Relaxed structures: Au3In2 with Zn on 6 of 12 Au sites

The cell and atoms relaxed within their starting symmetry. The learned potential PET-MAD chose the sites of any additives.

The crystal (Au6In8Zn6), relaxed in r2SCAN:
{"group": "P-1", "cell": {"a": 7.084, "b": 7.815, "c": 8.887, "alpha": 105.8, "beta": 108.41, "gamma": 99.9}, "sites": [["Au", "2i", 0.0809, 0.2487, 0.4606], ["Au", "2i", 0.1056, 0.2524, 0.962], ["Au", "2i", 0.4944, 0.7369, 0.4358], ["In", "2i", 0.1445, 0.8918, 0.8871], ["In", "2i", 0.1757, 0.9078, 0.3916], ["In", "2i", 0.2572, 0.635, 0.0902], ["In", "2i", 0.266, 0.6318, 0.6157], ["Zn", "2i", 0.3056, 0.318, 0.7781], ["Zn", "2i", 0.3077, 0.3557, 0.292], ["Zn", "2i", 0.4807, 0.2084, 0.0449]]}
